Relaxed structures: P6/mmm LaCu2(10-11) on Cmcm InPO4(011)

5 cells of LaCu2(10-11) on 2 of InPO4(011), with [10-1-2] along [100]; the film is strained by −0.3% and −2.5% in the plane and +2.4% along its normal. The learned potential PET-MAD placed the film on the substrate, for up to three pairs of terminations. DFT then relaxed up to 6 Å on each side of the interface, with the rest of the substrate held and the rest of the film rigid, and the same atoms of each slab alone.

The interface (50 Cu, 28 In, 25 La, 112 O and 28 P atoms), relaxed in r2SCAN+rVV10:
243
Lattice="-10.6585 0 0 -5.3292 -10.4464 0 0 0 44.8" pbc="T T F"
O -10.66 -6.266 6.921
O -5.331 -6.266 6.921
O -14.731 -9.203 7.081
O -11.918 -9.214 7.077
O -9.402 -9.203 7.081
O -6.588 -9.214 7.077
O -10.649 -0.941 7.141
O -5.32 -0.941 7.141
P -10.657 -9.875 7.628
P -5.328 -9.875 7.628
In -13.318 -8.134 8.137
In -7.989 -8.134 8.137
In -10.655 -2.569 8.305
In -5.326 -2.569 8.305
P -10.658 -6.003 8.364
P -5.329 -6.003 8.364
O -10.663 -4.49 8.793
O -5.334 -4.49 8.793
O -11.952 -6.609 9.089
O -9.363 -6.606 9.088
O -6.623 -6.609 9.089
O -4.034 -6.606 9.088
O -10.661 -9.792 9.16
O -5.332 -9.792 9.16
O -9.257 -1.789 9.7
O -6.727 -1.794 9.7
O -3.928 -1.789 9.7
O -1.398 -1.794 9.7
O -7.997 -3.92 9.754
O -2.668 -3.92 9.754
O -13.325 -9.303 9.863
O -7.996 -9.303 9.863
P -7.993 -2.502 10.281
P -2.664 -2.502 10.281
In -13.321 -5.792 10.658
In -7.992 -5.792 10.658
In -10.657 -0.492 10.838
In -5.328 -0.492 10.838
P -13.323 -9.014 11.338
P -7.994 -9.014 11.338
O -13.326 -7.556 11.739
O -7.996 -7.556 11.739
O -7.995 -2.269 11.767
O -2.665 -2.269 11.767
O -14.587 -9.698 11.959
O -12.059 -9.696 11.957
O -9.258 -9.698 11.959
O -6.73 -9.696 11.957
O -11.937 -4.874 12.203
O -9.38 -4.875 12.205
O -6.608 -4.874 12.203
O -4.051 -4.875 12.205
O -10.661 -6.998 12.349
O -5.332 -6.998 12.349
O -10.658 -1.855 12.419
O -5.329 -1.855 12.419
P -10.658 -5.557 12.818
P -5.329 -5.557 12.818
In -10.658 -8.809 13.364
In -5.329 -8.809 13.364
In -7.994 -3.586 13.364
In -2.665 -3.586 13.364
P -10.658 -1.615 13.911
P -5.329 -1.615 13.911
O -10.658 -5.318 14.31
O -5.329 -5.318 14.31
O -10.658 -0.179 14.382
O -5.329 -0.179 14.382
O -9.386 -2.306 14.502
O -6.602 -2.306 14.502
O -4.056 -2.306 14.502
O -1.273 -2.306 14.502
O -14.596 -7.887 14.807
O -12.05 -7.887 14.807
O -9.267 -7.887 14.807
O -6.721 -7.887 14.807
O -13.323 -10.014 14.927
O -7.994 -10.014 14.927
O -7.994 -4.875 14.998
O -2.665 -4.875 14.998
P -13.323 -8.578 15.397
P -7.994 -8.578 15.397
In -10.658 -6.607 15.944
In -5.329 -6.607 15.944
In -7.994 -1.384 15.944
In -2.665 -1.384 15.944
P -7.994 -4.636 16.491
P -2.665 -4.636 16.491
O -13.323 -8.339 16.889
O -7.994 -8.339 16.889
O -7.994 -3.2 16.961
O -2.665 -3.2 16.961
O -12.05 -5.327 17.081
O -9.267 -5.327 17.081
O -6.721 -5.327 17.081
O -3.937 -5.327 17.081
O -9.386 -0.461 17.386
O -6.602 -0.461 17.386
O -4.056 -0.461 17.386
O -1.273 -0.461 17.386
O -10.658 -2.589 17.506
O -5.329 -2.589 17.506
O -10.658 -7.896 17.578
O -5.329 -7.896 17.578
P -10.658 -1.153 17.976
P -5.329 -1.153 17.976
In -13.323 -9.628 18.523
In -7.994 -9.628 18.523
In -10.658 -4.405 18.523
In -5.329 -4.405 18.523
P -10.658 -7.657 19.07
P -5.329 -7.657 19.07
O -10.65 -6.217 19.539
O -5.282 -6.219 19.545
O -5.309 -0.953 19.474
O -10.643 -0.917 19.467
O -14.72 -8.38 19.647
O -9.4 -8.362 19.677
O -11.935 -8.344 19.672
O -6.623 -8.321 19.656
O -12.003 -3.488 19.97
O -9.256 -3.528 20.044
O -3.898 -3.523 19.973
O -6.696 -3.567 20.118
O -7.885 -0.472 20.109
O -2.723 -0.465 20.128
O -13.248 -5.654 20.183
O -8.023 -5.674 20.18
P -2.61 -4.188 20.551
P -7.995 -4.238 20.681
In -13.376 -7.536 21.097
In -10.566 -2.178 21.135
In -8.057 -7.473 21.176
In -5.212 -2.186 21.163
P -7.804 -0.345 21.616
P -2.543 -0.266 21.616
O -2.57 -3.9 22.047
O -13.267 -9.345 22.149
O -1.149 -0.719 22.053
O -8.136 -9.299 22.166
O -8.107 -4.06 22.184
O -9.059 -1.081 22.189
O -6.554 -0.991 22.201
O -5.36 -8.622 22.273
O -3.637 -1.141 22.333
O -4.11 -6.52 22.473
O -6.692 -6.521 22.6
O -5.261 -3.678 22.693
O -12.088 -6.772 22.785
O -9.584 -6.846 22.758
P -5.399 -7.281 22.963
O -10.782 -3.04 23.082
In -2.721 -5.279 23.537
In -15.36 -10.174 23.634
P -10.811 -7.254 23.568
O -10.891 -8.723 23.948
In -8.194 -5.223 23.975
P -5.221 -3.62 24.185
P -11.459 -2.765 24.393
In -3.674 -0.34 24.434
O -5.317 -7.414 24.488
O -1.658 -1.511 24.59
O -4.335 -4.79 24.76
O -12.278 -4.035 24.808
O -4.67 -2.305 24.764
O -6.552 -3.829 24.937
O -10.903 -6.512 24.953
O -10.412 -2.661 25.558
La -11.032 -8.602 26.378
Cu -8.455 -6.414 26.382
La -5.537 -6.353 26.477
La -0.486 -0.482 26.615
La -10.906 -4.736 26.723
La -5.89 -2.286 26.845
Cu -14.285 -8.682 27.115
Cu -3.65 -0.112 27.135
Cu -3.537 -4.402 27.302
Cu -7.8 -8.478 27.441
Cu -9.101 -2.413 27.614
Cu -13.192 -6.586 27.655
Cu -7.936 -0.295 27.74
Cu -7.862 -4.48 27.762
Cu -2.745 -2.26 27.933
Cu -5.585 -8.623 28.772
Cu -5.592 -0.168 28.898
Cu -5.588 -4.46 28.964
Cu -11.078 -6.633 29.084
Cu -11.114 -2.417 29.084
La -7.94 -6.598 29.684
La -13.239 -8.65 29.784
Cu -10.053 -0.308 29.844
La -2.515 -0.151 29.838
La -2.573 -4.516 29.888
Cu -4.694 -2.311 29.921
Cu -4.842 -6.589 30.007
Cu -10.111 -4.487 29.985
La -7.772 -2.389 29.957
Cu -10.155 -8.641 30.068
Cu -8.528 -8.635 31.964
Cu -13.857 -6.546 31.964
Cu -8.528 -4.457 31.964
Cu -3.199 -2.368 31.964
Cu -8.528 -0.278 31.964
La -5.428 -8.635 32.432
La -10.757 -6.546 32.432
La -5.428 -4.456 32.432
La -10.757 -2.367 32.432
La -5.428 -0.278 32.432
Cu -12.989 -8.636 32.899
Cu -7.66 -6.547 32.899
Cu -2.331 -4.458 32.899
Cu -7.66 -2.368 32.899
Cu -2.331 -0.279 32.899
Cu -11.282 -8.635 34.728
Cu -5.953 -6.546 34.728
Cu -11.282 -4.457 34.728
Cu -5.953 -2.367 34.728
Cu -0.624 -0.278 34.728
La -8.156 -8.641 35.059
La -13.485 -6.552 35.059
La -8.156 -4.463 35.059
La -2.826 -2.374 35.059
La -8.156 -0.284 35.059
Cu -5.088 -8.636 35.702
Cu -10.417 -6.547 35.702
Cu -5.088 -4.457 35.702
Cu -10.417 -2.368 35.702
Cu -5.088 -0.279 35.702
Cu -13.831 -8.639 37.307
Cu -8.501 -6.55 37.307
Cu -3.172 -4.461 37.307
Cu -8.501 -2.372 37.307
Cu -3.172 -0.282 37.307
La -10.7 -8.638 37.836
La -5.371 -6.549 37.836
La -10.7 -4.46 37.836
La -5.371 -2.37 37.836
La -10.7 -0.281 37.836
Cu -7.535 -8.639 37.949
Cu -12.864 -6.55 37.949
Cu -7.535 -4.461 37.949
Cu -2.206 -2.372 37.949
Cu -7.535 -0.282 37.949

The strained slab of P6/mmm LaCu2(10-11) alone (50 Cu and 25 La atoms), relaxed in r2SCAN+rVV10:
75
Lattice="-10.6585 0 0 -5.3292 -10.4464 0 0 0 25.6" pbc="T T F"
Cu -13.806 -8.633 7.139
Cu -8.478 -6.543 7.14
Cu -3.149 -4.454 7.14
Cu -8.477 -2.365 7.139
Cu -3.147 -0.275 7.138
La -10.654 -8.63 7.427
La -5.325 -6.54 7.427
La -10.655 -4.451 7.426
La -5.325 -2.361 7.426
La -10.654 -0.272 7.427
Cu -7.552 -8.633 7.835
Cu -12.881 -6.543 7.835
Cu -7.552 -4.454 7.836
Cu -2.223 -2.364 7.835
Cu -7.552 -0.275 7.835
Cu -5.781 -8.623 9.558
Cu -11.109 -6.533 9.558
Cu -5.78 -4.444 9.558
Cu -11.11 -2.354 9.558
Cu -5.781 -0.265 9.559
La -13.375 -8.625 10.103
La -8.045 -6.536 10.104
La -2.716 -4.446 10.104
La -8.046 -2.357 10.104
La -2.717 -0.268 10.103
Cu -10.254 -8.622 10.532
Cu -4.924 -6.532 10.532
Cu -10.254 -4.443 10.532
Cu -4.925 -2.354 10.532
Cu -10.254 -0.265 10.532
Cu -8.505 -8.607 12.339
Cu -13.835 -6.518 12.339
Cu -8.505 -4.429 12.339
Cu -3.176 -2.339 12.339
Cu -8.505 -0.25 12.339
La -5.405 -8.607 12.808
La -10.734 -6.518 12.808
La -5.405 -4.428 12.808
La -10.734 -2.339 12.808
La -5.405 -0.25 12.808
Cu -12.966 -8.608 13.275
Cu -7.637 -6.519 13.275
Cu -2.308 -4.43 13.275
Cu -7.637 -2.34 13.275
Cu -2.308 -0.251 13.275
Cu -11.259 -8.607 15.104
Cu -5.93 -6.518 15.104
Cu -11.259 -4.429 15.104
Cu -5.93 -2.339 15.104
Cu -0.601 -0.25 15.104
La -8.133 -8.613 15.435
La -13.462 -6.524 15.435
La -8.133 -4.435 15.435
La -2.804 -2.345 15.435
La -8.133 -0.256 15.435
Cu -5.065 -8.608 16.077
Cu -10.394 -6.519 16.077
Cu -5.065 -4.429 16.077
Cu -10.394 -2.34 16.077
Cu -5.065 -0.251 16.077
Cu -13.808 -8.611 17.682
Cu -8.478 -6.522 17.682
Cu -3.149 -4.433 17.682
Cu -8.478 -2.343 17.682
Cu -3.149 -0.254 17.682
La -10.677 -8.61 18.212
La -5.348 -6.521 18.212
La -10.677 -4.432 18.212
La -5.348 -2.342 18.212
La -10.677 -0.253 18.212
Cu -7.512 -8.611 18.325
Cu -12.841 -6.522 18.325
Cu -7.512 -4.433 18.325
Cu -2.183 -2.344 18.325
Cu -7.512 -0.254 18.325
